Relaxed point defects in YHfN2 (R-3m)

Each is one defect in a periodic cell, named by the atoms that it adds and removes. Nearby atoms may have rearranged, and its site needn't be the most stable one. Unless it was free, the lattice is the bulk crystal's, which may come from another functional.

One interstitial N atom (Hf16N33Y16), relaxed in r2SCAN with the lattice free:
65
Lattice="-6.6349 -3.8306 -5.499 0 -7.6613 5.499 -6.6349 3.8306 5.499" pbc="T T T"
N -6.636 -5.744 -3.977
N -8.29 -2.879 -3.977
N -4.949 -2.859 -4.026
Hf -4.965 -4.762 -2.751
Hf -6.605 -1.922 -2.751
Hf -8.29 -4.789 -2.72
N -6.359 -3.674 -1.605
N -8.29 -4.789 -0.764
Y -6.612 -5.758 -0.002
Y -8.29 -2.851 -0.002
Y -4.95 -2.86 -0.002
N -9.953 -7.657 1.507
N -6.628 -7.657 1.507
N -3.323 -7.657 1.499
N -11.605 -4.794 1.507
N -4.976 -4.794 1.507
N -1.656 -4.817 1.473
N -9.943 -1.915 1.507
N -6.638 -1.915 1.507
N -3.31 -1.913 1.522
N -8.29 0.947 1.499
N -4.998 0.971 1.473
N -8.29 -4.789 1.749
Hf -3.296 -3.852 2.748
Hf -0.016 -3.852 2.748
Hf -4.982 -0.932 2.748
Hf -3.342 1.909 2.748
Hf -11.608 -6.704 2.756
Hf -8.29 -6.693 2.752
Hf -4.973 -6.704 2.756
Hf -9.94 -3.837 2.752
Hf -6.641 -3.837 2.752
Hf -8.29 -0.958 2.756
N -1.656 -3.188 3.894
N -3.587 0.157 3.894
N -8.29 -8.617 3.978
N -4.96 -8.601 3.982
N -9.964 -5.755 4.003
N -6.617 -5.755 4.003
N -3.324 -5.767 3.982
N -11.606 -2.875 3.978
N -8.29 -2.857 4.003
N -4.975 -2.875 3.978
N -9.927 0.001 3.982
N -6.654 0.001 3.982
Y -9.951 -7.653 5.494
Y -6.63 -7.653 5.494
Y -3.316 -7.661 5.489
Y -11.601 -4.794 5.494
Y -8.29 -4.789 5.502
Y -4.98 -4.794 5.494
Y -1.656 -4.815 5.497
Y -9.941 -1.919 5.494
Y -6.64 -1.919 5.494
Y -3.334 -1.927 5.497
Y -8.29 0.955 5.489
Y -4.996 0.97 5.497
N -6.623 -3.826 6.998
Hf -9.927 -5.734 8.235
Hf -6.654 -5.734 8.235
Hf -8.29 -2.899 8.235
N -8.29 -4.789 9.498
N -4.986 -4.77 9.481
N -6.622 -1.936 9.481
Y -6.63 -3.83 10.988
